Relaxed structures from a DFT study of N on O's site in amorphous In-Ga-Zn oxide (In:Ga:Zn = 2:1:2)

They can include metastable forms and reference structures, such as a clean host or a free molecule. Learned potentials proposed many of the starting structures, and made any amorphous part.

A periodic cell (Ga14In28NO90Zn28, charge +1), relaxed in r2SCAN:
161
Lattice="12.7405 0 0 0 12.7405 0 0 0 12.7405" pbc="T T T"
O 6.004 7.35 0.081
Ga 7.976 11.762 0.34
Ga 3.279 1.295 0.647
In 1.668 4.798 0.644
O 1.235 9.651 0.578
O 2.184 12.522 0.591
O 12.637 3.662 0.673
In 11.138 5.484 0.696
O 11.855 12.101 0.723
Ga 8.216 2.479 1.04
O 0.325 6.539 0.991
O 9.731 7.206 1.048
Zn 4.263 7.692 0.99
O 2.96 3.097 1.074
O 10.052 1.916 1.223
O 7.633 0.613 1.271
In 7.652 6.596 1.302
In 4.787 4.247 1.439
O 3.375 5.955 1.38
O 9.325 10.965 1.403
O 8.623 4.31 1.833
O 6.377 2.784 1.942
In 0.219 10.81 2.045
O 7.616 8.576 2.158
In 9.647 9.003 2.213
In 10.184 0.094 2.25
O 3.926 1.03 2.449
O 6.246 5.551 2.407
O 11.771 9.043 2.481
In 6.064 0.758 2.655
In 12.552 3.281 2.74
O 11.251 4.935 2.702
O 4.507 8.61 2.678
Zn 0.091 7.282 2.763
O 1.53 4.419 3.045
O 0.909 1.537 3.124
Ga 7.086 4.069 3.181
O 5.363 11.552 3.197
Zn 3.385 12.042 3.161
In 2.672 2.543 3.433
Ga 9.817 3.941 3.358
In 6.237 9.477 3.409
O 1.91 10.803 3.362
O 11.585 11.795 3.429
In 2.989 5.851 3.482
O 4.258 3.906 3.565
Zn 2.92 9.11 3.552
O 1.795 7.559 3.676
O 8.787 0.015 3.869
O 8.372 2.853 3.875
O 11.081 2.457 4.024
Zn 12.489 0.519 4.232
O 9.599 9.172 4.377
Zn 11.553 9.206 4.516
O 12.159 7.233 4.619
Zn 8.988 11.03 4.638
O 9.526 5.323 4.676
O 6.071 1.319 4.848
O 6.588 4.379 5.006
O 6.614 7.957 5.04
O 7.057 10.618 5.035
O 3.413 12.447 5.134
O 3.719 6.124 5.345
In 8.258 1.354 5.35
Ga 11.077 6.017 5.417
In 5.461 12.044 5.446
In 4.926 3.063 5.455
Zn 1.093 7.88 5.577
O 2.957 9.269 5.648
In 1.891 11.094 5.63
O 2.856 2.575 5.657
In 5.756 6.188 5.812
O 0.129 9.792 5.777
Zn 11.191 2.806 5.909
In 8.57 7.926 5.854
O 0.369 12.637 5.924
Zn 8.353 4.466 5.986
O 11.931 4.631 6.225
O 9.93 11.478 6.352
O 9.294 2.801 6.565
O 10.34 7.232 6.626
Zn 6.18 9.267 6.585
Zn 2.889 5.213 6.795
In 1.738 1.278 6.894
O 7.705 6.107 6.899
O 7.472 0.08 7.009
O 4.822 4.481 7.086
O 5.294 10.835 7.123
In 11.849 11.185 7.088
Ga 3.28 8.387 7.216
O 12.51 2.281 7.251
O 1.898 7.153 7.28
O 5.036 7.636 7.317
O 8.008 9.355 7.383
Ga 8.448 11.207 7.395
O 2.189 11.941 7.699
Ga 12.722 4.193 7.837
O 6.934 2.74 8.114
O 4.654 0.682 8.214
O 1.781 4.524 8.151
Ga 6.45 0.936 8.358
In 11.143 7.736 8.437
Zn 8.882 2.872 8.496
O 11.852 9.596 8.506
Ga 5.771 4.092 8.592
In 3.992 11.296 8.607
O 12.217 6.016 8.8
Zn 8.287 6.127 8.753
O 3.347 9.276 8.806
O 12.115 12.235 8.902
O 1.728 1.604 9.077
Ga 5.283 7.254 9.099
In 11.722 1.495 9.206
O 8.778 11.143 9.185
In 1.534 6.304 9.343
O 9.656 1.372 9.412
O 6.376 5.703 9.416
Zn 1.339 12.407 9.396
Zn 3.644 1.745 9.469
O 12.156 3.54 9.523
O 9.153 4.521 9.533
O 9.319 7.612 9.479
Zn 8.101 9.286 9.53
O 4.727 3.339 9.863
O 3.738 6.551 9.89
O 6.215 8.579 9.9
O 6.904 0.413 10.065
Ga 8.71 12.707 10.147
Zn 12.258 10.398 10.158
Zn 11.225 5.059 10.309
Zn 1.111 2.952 10.562
O 1.302 7.912 10.629
Zn 3.158 8.459 10.551
O 4.039 11.402 10.664
Zn 3.722 4.728 10.859
O 1.018 11.353 10.947
O 1.828 4.667 11.189
O 12.551 1.561 11.285
O 3.306 1.528 11.36
Ga 8.737 4.291 11.353
Zn 5.482 12.47 11.368
Zn 6.281 6.001 11.451
Zn 5.827 2.762 11.581
O 11.372 6.612 11.567
In 9.619 7.785 11.629
O 8.268 9.326 11.605
O 11.28 9.421 11.632
O 9.244 12.294 11.83
O 8.184 5.97 11.905
In 6.162 9.239 11.914
O 7.726 2.917 12
O 10.442 4.079 11.966
N 4.674 1.326 12.114
O 5.186 4.581 12.156
O 3.955 9.036 12.227
In 2.678 10.78 12.2
Zn 0.497 0.068 12.292
In 0.151 8.134 12.322
Zn 10.596 11.015 12.434
Zn 11.33 2.403 12.55
O 6.327 11.191 12.61

A periodic cell (Ga14In28NO90Zn28, charge +1), relaxed in HSE06:
161
Lattice="12.7405 0 0 0 12.7405 0 0 0 12.7405" pbc="T T T"
O 5.991 7.375 0.069
Ga 7.968 11.771 0.365
O 1.235 9.644 0.548
Ga 3.282 1.3 0.641
In 1.67 4.792 0.647
O 2.198 12.525 0.563
O 12.638 3.669 0.695
In 11.14 5.492 0.694
O 11.868 12.054 0.712
Ga 8.236 2.448 1.045
O 0.331 6.537 0.979
O 9.703 7.216 1.049
Zn 4.252 7.712 0.993
O 2.966 3.103 1.068
O 10.057 1.844 1.199
O 7.609 0.609 1.3
In 7.626 6.657 1.285
In 4.788 4.254 1.441
O 3.376 5.954 1.392
O 9.319 10.96 1.417
O 8.65 4.224 1.849
O 6.363 2.782 1.957
In 0.219 10.763 2.025
O 7.613 8.598 2.174
In 9.643 8.998 2.226
In 10.211 0.065 2.255
O 3.903 1.032 2.447
O 6.286 5.539 2.361
O 11.761 9.022 2.484
In 6.028 0.779 2.655
O 11.249 4.986 2.689
O 4.508 8.644 2.677
In 12.545 3.322 2.756
Zn 0.079 7.25 2.774
O 1.533 4.422 3.048
O 0.896 1.579 3.124
Zn 3.387 12.024 3.148
Ga 7.098 4.064 3.166
O 5.373 11.57 3.18
O 1.898 10.794 3.349
In 2.667 2.548 3.423
Ga 9.826 3.965 3.376
In 6.233 9.491 3.408
O 11.62 11.781 3.403
In 2.983 5.843 3.484
O 4.243 3.906 3.552
Zn 2.906 9.1 3.553
O 1.795 7.541 3.666
O 8.862 0.034 3.903
O 11.066 2.555 4.019
O 8.36 2.908 3.965
Zn 12.586 0.45 4.2
O 9.593 9.169 4.378
Zn 11.551 9.191 4.524
O 12.173 7.233 4.647
O 9.534 5.354 4.68
Zn 8.986 11.034 4.659
O 6.065 1.319 4.853
O 6.55 4.411 4.98
O 6.616 7.965 5.047
O 7.046 10.63 5.014
O 3.421 12.402 5.111
O 3.733 6.109 5.332
In 8.254 1.355 5.355
In 4.918 3.081 5.432
Ga 11.072 6.035 5.441
In 5.456 12.045 5.427
O 2.871 2.53 5.637
Zn 1.108 7.896 5.577
In 1.902 11.09 5.64
O 2.918 9.249 5.655
In 5.759 6.201 5.813
O 0.126 9.813 5.778
Zn 11.174 2.827 5.918
Zn 8.336 4.449 5.938
In 8.563 7.929 5.859
O 0.394 12.635 5.928
O 11.91 4.649 6.259
O 9.945 11.446 6.372
O 9.284 2.794 6.582
O 10.333 7.262 6.63
Zn 6.184 9.28 6.583
Zn 2.906 5.244 6.818
In 1.726 1.288 6.896
O 7.706 6.102 6.89
O 7.491 0.079 7.016
O 4.824 4.47 7.08
O 5.26 10.833 7.088
In 11.859 11.179 7.092
O 12.509 2.287 7.249
Ga 3.284 8.396 7.227
O 1.915 7.152 7.288
O 5.031 7.636 7.317
O 8.005 9.366 7.376
Ga 8.466 11.21 7.412
O 2.21 11.952 7.691
Ga 12.721 4.191 7.844
O 6.934 2.739 8.134
O 4.674 0.67 8.227
O 1.769 4.547 8.156
Ga 6.463 0.933 8.359
In 11.129 7.74 8.44
Zn 8.881 2.862 8.512
O 11.858 9.586 8.504
Ga 5.768 4.089 8.588
In 4.001 11.302 8.599
Zn 8.284 6.107 8.749
O 12.207 6.035 8.817
O 3.348 9.289 8.804
O 12.129 12.249 8.876
O 1.74 1.614 9.061
Ga 5.281 7.25 9.094
In 11.722 1.493 9.205
O 8.777 11.138 9.197
In 1.521 6.317 9.333
O 9.668 1.358 9.422
O 6.367 5.703 9.412
Zn 1.339 12.415 9.377
Zn 3.656 1.747 9.462
O 12.147 3.538 9.517
O 9.319 7.599 9.48
Zn 8.099 9.276 9.534
O 9.145 4.513 9.561
O 4.726 3.35 9.861
O 3.734 6.557 9.883
O 6.2 8.579 9.895
O 6.917 0.407 10.061
Zn 12.29 10.362 10.159
Ga 8.713 12.7 10.158
Zn 11.207 5.056 10.307
Zn 3.154 8.455 10.544
Zn 1.104 2.954 10.554
O 1.296 7.904 10.627
O 4.04 11.403 10.649
Zn 3.716 4.731 10.853
O 1.029 11.351 10.927
O 1.828 4.658 11.207
O 12.551 1.556 11.279
O 3.334 1.527 11.354
Ga 8.736 4.289 11.383
Zn 5.486 12.468 11.362
Zn 6.275 6 11.458
Zn 5.823 2.769 11.592
O 11.356 6.61 11.582
In 9.616 7.777 11.629
O 8.256 9.289 11.601
O 11.287 9.406 11.632
O 9.226 12.272 11.84
O 8.171 5.963 11.924
In 6.152 9.249 11.894
O 7.728 2.914 12.02
O 10.442 4.084 11.983
N 4.658 1.327 12.096
O 5.176 4.586 12.162
O 3.947 9.054 12.217
In 2.678 10.791 12.182
Zn 0.491 0.05 12.283
In 0.152 8.121 12.317
Zn 10.579 10.995 12.438
Zn 11.341 2.409 12.56
O 6.34 11.183 12.598

A periodic cell (Ga14In28NO90Zn28, net moment 1 μB), relaxed in r2SCAN:
161
Lattice="12.7405 0 0 0 12.7405 0 0 0 12.7405" pbc="T T T"
O 6.015 7.348 0.072
Ga 3.213 1.402 0.357
Ga 7.992 11.792 0.388
O 12.693 3.621 0.579
O 1.258 9.641 0.584
O 2.216 12.515 0.577
In 1.678 4.879 0.687
In 11.144 5.51 0.657
O 11.889 12.118 0.739
O 0.31 6.582 0.985
O 9.748 7.232 1.025
Zn 4.283 7.732 0.977
Ga 8.185 2.49 1.067
O 3.001 3.177 1.061
O 7.605 0.628 1.311
O 10.019 1.937 1.287
In 7.678 6.608 1.276
In 4.809 4.322 1.417
O 3.39 6.029 1.4
O 9.359 11.009 1.432
O 8.617 4.362 1.814
O 6.369 2.839 1.929
In 0.254 10.83 2.039
O 7.628 8.608 2.12
In 9.662 9.028 2.19
In 10.27 0.117 2.307
O 3.859 1.057 2.381
O 6.263 5.61 2.405
O 11.783 9.073 2.48
In 5.947 0.801 2.566
O 11.259 4.912 2.627
In 12.552 3.263 2.678
O 4.535 8.642 2.656
Zn 0.106 7.314 2.751
O 1.511 4.465 2.994
O 0.921 1.561 3.128
Zn 3.329 12.115 3.137
Ga 7.103 4.12 3.156
O 5.3 11.588 3.239
In 2.701 2.593 3.324
Ga 9.829 3.936 3.328
In 6.257 9.493 3.395
O 1.946 10.8 3.383
O 4.269 3.989 3.524
In 2.996 5.868 3.495
O 11.688 11.83 3.469
Zn 2.965 9.096 3.568
O 1.798 7.577 3.707
O 8.359 2.859 3.812
O 8.884 0.026 3.907
O 11.072 2.51 4.003
Zn 12.635 0.511 4.321
O 9.602 9.174 4.359
Zn 11.55 9.181 4.511
O 12.15 7.209 4.584
O 9.56 5.309 4.657
Zn 9.021 11.035 4.65
O 6.058 1.333 4.796
O 6.607 4.422 4.982
O 6.624 7.973 5.026
O 7.079 10.635 4.996
O 3.391 12.465 5.245
In 8.225 1.381 5.307
In 4.959 3.116 5.393
Ga 11.104 5.988 5.43
O 3.715 6.122 5.368
In 5.497 12.052 5.424
O 2.95 2.562 5.545
Zn 1.049 7.789 5.599
O 3.114 9.264 5.635
In 1.885 10.961 5.625
In 5.765 6.204 5.822
O 0.126 9.726 5.779
Zn 11.125 2.845 5.891
In 8.584 7.946 5.858
Zn 8.358 4.514 5.98
O 0.498 12.609 5.995
O 12.01 4.634 6.216
O 9.938 11.458 6.372
O 9.194 2.834 6.537
O 10.362 7.239 6.599
Zn 6.171 9.271 6.571
In 2.333 0.954 6.771
Zn 2.89 5.185 6.799
O 7.722 6.142 6.889
O 7.426 0.1 6.991
O 4.826 4.467 7.086
O 5.378 10.881 7.148
In 11.87 11.181 7.091
Ga 3.295 8.361 7.213
O 1.876 7.187 7.291
O 5.068 7.621 7.297
O 12.178 2.313 7.363
O 8.004 9.375 7.367
Ga 8.431 11.237 7.396
O 2.229 11.55 7.706
Ga 0 4.068 7.87
O 1.785 4.52 8.137
O 6.865 2.709 8.177
O 4.517 0.695 8.257
Ga 6.34 0.915 8.354
In 11.153 7.703 8.43
Zn 8.835 2.833 8.475
O 11.838 9.568 8.493
Ga 5.675 4.04 8.642
O 1.753 1.39 8.715
In 4.052 11.207 8.658
O 12.189 5.971 8.796
Zn 8.248 6.104 8.764
O 3.579 9.131 8.863
O 12.062 12.18 8.928
Ga 5.232 7.288 9.1
In 11.731 1.483 9.237
O 8.765 11.148 9.183
Zn 1.308 12.324 9.272
O 9.631 1.373 9.417
O 6.328 5.675 9.396
In 1.496 6.235 9.392
O 9.147 4.497 9.517
O 9.313 7.596 9.455
Zn 8.122 9.28 9.505
Zn 3.405 1.696 9.699
O 12.336 3.532 9.681
O 4.641 3.254 9.929
O 3.727 6.513 9.898
O 6.282 8.508 9.929
O 6.86 0.353 10.031
Zn 12.219 10.423 10.138
Ga 8.687 12.716 10.143
Zn 11.245 5.02 10.301
O 1.269 7.941 10.579
Zn 3.133 8.381 10.602
O 4.034 11.519 10.688
Zn 3.678 4.707 10.899
O 1.04 11.331 10.903
Zn 0.963 2.988 11.034
O 12.298 1.438 11.32
Ga 8.731 4.296 11.337
O 1.801 4.863 11.261
O 2.442 1.798 11.395
Zn 6.283 6.031 11.404
Zn 5.538 12.465 11.43
O 11.384 6.625 11.539
Zn 5.831 2.768 11.599
In 9.635 7.796 11.599
O 8.303 9.341 11.591
O 11.275 9.454 11.641
O 9.218 12.315 11.838
O 8.189 5.984 11.877
In 6.214 9.23 11.921
O 7.747 2.918 12.007
O 10.432 4.095 11.968
O 5.207 4.601 12.132
Zn 0.551 0.081 12.237
O 3.981 9.06 12.205
In 2.68 10.788 12.187
In 0.149 8.164 12.294
N 4.967 1.273 12.383
Zn 10.615 11.075 12.435
Zn 11.207 2.371 12.562
O 6.36 11.156 12.663

A periodic cell (Ga14In28NO90Zn28, net moment 1 μB), relaxed in HSE06:
161
Lattice="12.7405 0 0 0 12.7405 0 0 0 12.7405" pbc="T T T"
O 6.01 7.37 0.064
Ga 3.205 1.412 0.322
Ga 7.98 11.793 0.409
O 2.22 12.529 0.536
O 12.686 3.639 0.62
O 1.247 9.651 0.561
In 1.68 4.878 0.687
In 11.149 5.52 0.665
O 11.886 12.074 0.728
O 3.006 3.179 1.048
O 0.316 6.584 0.977
O 9.726 7.241 1.03
Zn 4.28 7.747 0.982
Ga 8.198 2.471 1.074
O 7.586 0.619 1.334
O 10.017 1.883 1.273
In 7.664 6.65 1.263
In 4.812 4.32 1.409
O 3.399 6.023 1.398
O 9.348 10.997 1.446
O 8.64 4.308 1.827
O 6.37 2.833 1.937
In 0.241 10.797 2.032
O 7.63 8.615 2.144
In 9.658 9.021 2.209
In 10.277 0.091 2.3
O 3.853 1.054 2.37
O 6.291 5.596 2.361
O 11.773 9.056 2.496
In 5.926 0.813 2.57
O 11.26 4.961 2.631
In 12.554 3.312 2.713
O 4.542 8.667 2.662
Zn 0.098 7.284 2.763
O 1.528 4.471 2.988
O 0.912 1.607 3.138
Ga 7.111 4.117 3.141
Zn 3.337 12.109 3.141
O 5.309 11.603 3.24
In 2.707 2.591 3.296
Ga 9.835 3.969 3.346
In 6.26 9.495 3.402
O 1.938 10.798 3.37
O 11.709 11.841 3.438
O 4.267 3.983 3.499
In 3.007 5.859 3.485
Zn 2.947 9.094 3.544
O 1.812 7.556 3.669
O 8.934 0.042 3.933
O 8.356 2.904 3.876
O 11.07 2.588 4.014
Zn 12.679 0.489 4.299
O 9.596 9.167 4.366
Zn 11.543 9.139 4.535
O 12.19 7.199 4.623
O 9.576 5.337 4.675
Zn 9.021 11.039 4.668
O 6.058 1.336 4.802
O 6.579 4.452 4.959
O 6.627 7.976 5.038
O 7.076 10.64 4.98
O 3.393 12.428 5.238
In 8.219 1.382 5.304
O 3.732 6.098 5.348
In 4.954 3.137 5.369
In 5.502 12.056 5.412
O 2.981 2.517 5.505
Ga 11.115 6.003 5.462
Zn 1.113 7.825 5.587
O 2.995 9.196 5.646
In 1.878 10.955 5.623
In 5.764 6.215 5.828
O 0.108 9.755 5.782
Zn 11.094 2.869 5.916
Zn 8.342 4.505 5.941
In 8.579 7.944 5.865
O 0.519 12.612 5.986
O 11.99 4.645 6.265
O 9.949 11.443 6.387
O 9.167 2.827 6.549
O 10.364 7.271 6.602
Zn 6.181 9.276 6.575
In 2.353 0.935 6.742
Zn 2.895 5.231 6.829
O 7.723 6.139 6.885
O 7.428 0.084 6.991
O 4.828 4.462 7.079
O 5.312 10.858 7.095
In 11.876 11.185 7.093
Ga 3.291 8.365 7.246
O 1.904 7.159 7.311
O 5.058 7.621 7.303
O 12.145 2.31 7.385
O 8.004 9.383 7.361
Ga 8.449 11.238 7.408
O 2.236 11.546 7.693
Ga 0.007 4.044 7.883
O 4.538 0.675 8.246
O 6.862 2.704 8.189
O 1.775 4.529 8.152
Ga 6.351 0.91 8.349
In 11.147 7.715 8.433
Zn 8.828 2.829 8.49
O 11.84 9.569 8.488
Ga 5.677 4.04 8.631
In 4.048 11.214 8.646
O 1.787 1.395 8.667
O 12.183 6.004 8.827
Zn 8.254 6.09 8.763
O 3.572 9.149 8.871
O 12.064 12.194 8.912
Ga 5.241 7.273 9.098
O 8.756 11.143 9.192
Zn 1.303 12.343 9.241
In 11.705 1.482 9.251
O 9.621 1.36 9.43
O 6.328 5.672 9.393
In 1.483 6.234 9.403
O 9.14 4.49 9.542
O 9.318 7.588 9.458
Zn 8.122 9.27 9.511
Zn 3.422 1.707 9.664
O 12.325 3.534 9.683
O 4.653 3.262 9.921
O 3.734 6.515 9.898
O 6.267 8.511 9.923
O 6.863 0.346 10.024
Zn 12.242 10.408 10.132
Ga 8.679 12.705 10.156
Zn 11.24 5.027 10.307
O 1.274 7.925 10.595
Zn 3.138 8.372 10.603
O 4.032 11.516 10.67
Zn 3.676 4.7 10.893
O 1.048 11.339 10.877
Zn 0.975 2.987 11.005
O 12.302 1.445 11.32
O 1.802 4.866 11.272
O 2.466 1.827 11.362
Ga 8.738 4.297 11.364
Zn 6.281 6.027 11.414
Zn 5.54 12.45 11.417
Zn 5.843 2.775 11.594
O 11.371 6.631 11.564
In 9.636 7.791 11.602
O 8.292 9.307 11.589
O 11.282 9.443 11.633
O 9.195 12.29 11.846
O 8.181 5.98 11.894
In 6.203 9.235 11.903
O 7.756 2.919 12.024
O 10.438 4.108 11.986
O 5.204 4.599 12.133
Zn 0.526 0.058 12.229
O 3.971 9.079 12.205
In 2.672 10.801 12.166
In 0.15 8.159 12.293
N 4.967 1.272 12.369
Zn 10.591 11.049 12.438
Zn 11.229 2.39 12.584
O 6.367 11.144 12.651

A periodic cell (Ga14In28NO90Zn28, charge -1), relaxed in r2SCAN:
161
Lattice="12.7405 0 0 0 12.7405 0 0 0 12.7405" pbc="T T T"
O 5.995 7.249 0.092
Ga 3.279 1.411 0.304
Ga 8.083 11.688 0.269
O 2.176 12.605 0.384
O 1.332 9.617 0.556
In 1.656 4.795 0.68
O 11.874 12.001 0.661
O 12.594 3.662 0.811
In 11.042 5.37 0.772
Zn 4.258 7.717 0.941
O 9.73 7.176 1.038
Ga 8.329 2.52 1.132
O 3.019 3.182 1.069
O 0.368 6.472 1.065
O 7.891 0.493 1.323
O 10.135 1.897 1.292
In 7.708 6.446 1.31
In 4.841 4.249 1.425
O 3.431 5.972 1.393
O 9.386 10.868 1.352
O 9 4.41 1.63
In 5.823 0.607 1.805
O 6.512 2.738 1.886
In 0.19 10.697 1.973
O 7.583 8.492 2.106
In 10.135 0.028 2.211
In 9.625 8.946 2.194
O 3.755 1.024 2.328
O 11.767 8.936 2.448
O 6.341 5.422 2.47
O 4.461 8.564 2.673
In 12.557 3.416 2.909
O 11.366 5.207 2.866
Zn 12.7 7.076 2.874
O 5.34 11.57 2.978
Zn 3.333 12.051 3.038
O 1.662 4.402 3.118
O 0.862 1.652 3.256
In 6.217 9.461 3.321
O 1.879 10.792 3.301
In 2.76 2.51 3.413
Ga 6.652 3.846 3.448
Ga 9.753 4.168 3.376
O 11.591 11.699 3.36
In 3.03 5.936 3.461
Zn 2.849 9.098 3.5
O 4.535 3.726 3.592
O 1.738 7.54 3.679
O 8.286 3.046 3.856
O 9.025 0.086 4.017
O 10.938 2.767 4.029
Zn 12.603 0.343 4.119
O 9.58 9.157 4.339
Zn 11.546 9.249 4.478
Zn 9.001 11.042 4.643
O 9.433 5.521 4.703
O 12.152 7.299 4.745
O 7.047 10.652 4.873
O 6.566 7.971 5.032
O 3.414 12.439 5
O 6.07 1.405 5.131
In 5.48 12.112 5.201
In 8.208 1.453 5.3
O 6.502 4.351 5.26
O 3.747 6.03 5.328
Ga 11.036 6.079 5.468
O 2.808 2.558 5.643
Zn 1.104 7.923 5.613
O 2.94 9.232 5.636
In 1.928 11.095 5.585
In 4.849 3.005 5.732
O 0.15 9.814 5.725
In 8.539 7.939 5.837
Zn 11.156 2.866 5.909
In 5.736 6.214 5.915
O 0.372 12.623 5.877
Zn 8.332 4.532 6.013
O 11.874 4.704 6.297
O 9.975 11.259 6.36
O 9.258 2.868 6.547
Zn 6.141 9.333 6.505
O 10.285 7.269 6.683
Zn 2.852 5.309 6.847
In 1.672 1.278 6.869
O 5.261 10.923 6.939
O 7.68 6.176 6.951
O 7.6 0.088 7.053
In 11.892 11.124 7.097
O 12.472 2.334 7.216
O 4.711 4.514 7.268
O 1.924 7.17 7.321
O 5.019 7.688 7.348
Ga 3.266 8.442 7.265
O 7.938 9.373 7.352
Ga 8.485 11.197 7.406
O 2.183 11.861 7.604
Ga 12.738 4.217 7.861
O 6.888 2.747 8.085
O 4.642 0.725 8.222
O 1.786 4.527 8.177
Ga 6.455 0.925 8.305
Zn 8.829 2.862 8.468
In 11.164 7.69 8.456
O 12.01 9.498 8.49
In 4.026 11.377 8.493
Ga 5.696 4.023 8.722
Zn 8.265 6.101 8.798
O 3.344 9.401 8.813
O 12.092 12.278 8.779
O 12.278 6.012 8.883
O 1.707 1.454 8.978
Ga 5.285 7.249 9.126
In 11.703 1.491 9.162
O 8.825 11.083 9.189
Zn 1.256 12.278 9.283
O 9.637 1.367 9.354
O 12.236 3.507 9.546
O 9.125 4.487 9.516
O 6.333 5.67 9.452
In 1.616 6.244 9.498
O 9.341 7.582 9.499
Zn 8.129 9.252 9.52
Zn 3.574 1.478 9.702
O 3.716 6.7 9.911
O 6.257 8.567 9.911
O 6.933 0.366 10.012
O 4.838 3.063 9.984
Ga 8.746 12.679 10.097
Zn 12.731 9.804 10.193
Zn 11.354 5.021 10.388
Zn 3.165 8.513 10.533
Zn 1.067 2.828 10.613
O 1.224 8.071 10.61
O 3.925 11.759 10.552
O 1.05 11.244 10.871
Zn 3.558 4.034 11.15
O 1.783 4.833 11.232
O 12.397 1.468 11.261
Ga 8.785 4.237 11.342
Zn 5.548 12.464 11.346
O 2.714 2.153 11.356
Zn 6.223 5.886 11.459
In 9.68 7.717 11.64
O 8.352 9.279 11.611
Zn 5.955 2.548 11.696
O 11.422 6.528 11.667
O 11.364 9.279 11.653
O 9.332 12.231 11.756
O 10.509 4.016 11.902
O 8.171 5.907 11.888
O 7.851 2.847 12.048
In 6.278 9.136 11.956
In 2.728 10.841 12.143
O 5.208 4.425 12.153
O 4.031 9.126 12.176
Zn 0.451 12.736 12.181
Zn 10.678 10.931 12.294
In 0.194 8.034 12.46
N 5.094 1.099 12.611
Zn 11.35 2.357 12.604
O 6.418 11.119 12.567

A periodic cell (Ga14In28NO90Zn28, charge -1), relaxed in HSE06:
161
Lattice="12.7405 0 0 0 12.7405 0 0 0 12.7405" pbc="T T T"
O 5.996 7.268 0.088
Ga 3.283 1.407 0.292
Ga 8.076 11.677 0.276
O 2.191 12.597 0.359
O 1.311 9.62 0.538
O 11.887 11.97 0.643
In 1.657 4.8 0.682
O 12.598 3.672 0.818
In 11.037 5.371 0.775
O 3.027 3.197 1.042
O 9.712 7.18 1.046
Zn 4.263 7.726 0.952
Ga 8.341 2.514 1.133
O 0.385 6.479 1.054
O 7.884 0.472 1.33
O 10.13 1.861 1.289
In 7.695 6.472 1.305
In 4.837 4.248 1.433
O 3.437 5.972 1.418
O 9.379 10.854 1.361
O 9.02 4.385 1.643
In 5.818 0.616 1.788
O 6.534 2.723 1.897
In 0.179 10.686 1.967
O 7.586 8.487 2.138
In 10.108 0.014 2.22
In 9.62 8.94 2.209
O 3.743 1.031 2.308
O 6.356 5.407 2.441
O 11.754 8.938 2.463
O 4.464 8.615 2.664
O 11.382 5.224 2.848
In 12.564 3.429 2.905
Zn 12.69 7.073 2.872
O 5.355 11.597 2.965
Zn 3.339 12.045 3.016
O 1.673 4.389 3.117
O 0.861 1.674 3.257
In 6.218 9.475 3.317
O 1.866 10.793 3.283
O 11.593 11.726 3.327
In 2.76 2.499 3.407
Ga 6.664 3.848 3.438
Ga 9.766 4.178 3.38
In 3.006 5.93 3.466
Zn 2.839 9.1 3.501
O 4.544 3.693 3.574
O 1.737 7.535 3.675
O 8.288 3.073 3.903
O 9.029 0.098 4.038
O 10.958 2.808 4.036
Zn 12.619 0.344 4.108
O 9.571 9.159 4.347
Zn 11.539 9.229 4.491
O 9.455 5.525 4.705
Zn 8.989 11.048 4.664
O 12.16 7.293 4.76
O 7.028 10.661 4.861
O 6.574 7.979 5.04
O 3.419 12.407 4.971
O 6.069 1.404 5.181
O 6.482 4.373 5.241
In 5.469 12.119 5.19
In 8.197 1.455 5.311
O 3.768 5.995 5.306
Ga 11.035 6.092 5.49
O 2.822 2.52 5.63
Zn 1.108 7.936 5.612
O 2.918 9.234 5.636
In 1.928 11.102 5.58
In 4.843 3.022 5.707
O 0.145 9.833 5.725
Zn 11.137 2.893 5.925
In 5.744 6.228 5.903
In 8.534 7.951 5.851
O 0.386 12.627 5.868
Zn 8.322 4.525 5.978
O 11.852 4.721 6.339
O 9.98 11.253 6.373
Zn 6.146 9.353 6.5
O 9.243 2.863 6.556
O 10.284 7.296 6.685
In 1.654 1.285 6.863
Zn 2.872 5.338 6.868
O 7.684 6.176 6.941
O 5.242 10.932 6.922
O 7.618 0.09 7.072
In 11.893 11.122 7.096
O 12.471 2.343 7.22
O 4.713 4.497 7.262
O 1.937 7.169 7.307
O 5.011 7.683 7.336
Ga 3.264 8.448 7.26
O 7.937 9.388 7.347
Ga 8.498 11.204 7.424
O 2.198 11.87 7.587
Ga 0.001 4.216 7.874
O 6.891 2.746 8.114
O 4.659 0.71 8.246
O 1.779 4.549 8.184
Ga 6.464 0.924 8.313
Zn 8.83 2.852 8.483
In 11.159 7.691 8.46
O 11.995 9.498 8.489
In 4.027 11.38 8.488
Ga 5.693 4.022 8.719
O 12.106 12.299 8.746
Zn 8.263 6.088 8.795
O 3.347 9.407 8.797
O 12.278 6.03 8.906
O 1.715 1.46 8.958
Ga 5.28 7.245 9.11
In 11.706 1.494 9.168
O 8.825 11.081 9.201
Zn 1.262 12.281 9.261
O 9.65 1.356 9.363
O 6.323 5.672 9.449
O 12.234 3.507 9.548
O 9.12 4.483 9.535
In 1.613 6.235 9.516
O 9.348 7.57 9.503
Zn 8.132 9.244 9.527
Zn 3.575 1.514 9.675
O 3.708 6.707 9.886
O 6.246 8.561 9.899
O 6.942 0.365 10.017
O 4.84 3.078 9.989
Ga 8.747 12.677 10.106
Zn 12.732 9.789 10.192
Zn 11.346 5.021 10.392
Zn 3.163 8.513 10.514
O 3.94 11.706 10.548
Zn 1.065 2.824 10.621
O 1.221 8.057 10.612
O 1.059 11.237 10.845
Zn 3.562 4.015 11.184
O 1.79 4.835 11.246
O 12.399 1.466 11.26
O 2.716 2.146 11.347
Zn 5.543 12.449 11.342
Ga 8.789 4.239 11.36
Zn 6.222 5.885 11.465
In 9.677 7.711 11.645
O 8.335 9.242 11.607
Zn 5.965 2.549 11.702
O 11.405 6.523 11.689
O 11.363 9.261 11.651
O 9.318 12.205 11.759
O 10.51 4.018 11.915
O 8.165 5.9 11.905
In 6.258 9.137 11.928
O 7.861 2.848 12.058
In 2.719 10.835 12.129
O 5.216 4.426 12.172
O 4.015 9.123 12.167
Zn 0.453 12.716 12.17
Zn 10.672 10.915 12.302
In 0.194 8.029 12.453
N 5.097 1.095 12.606
Zn 11.355 2.36 12.614
O 6.424 11.097 12.555
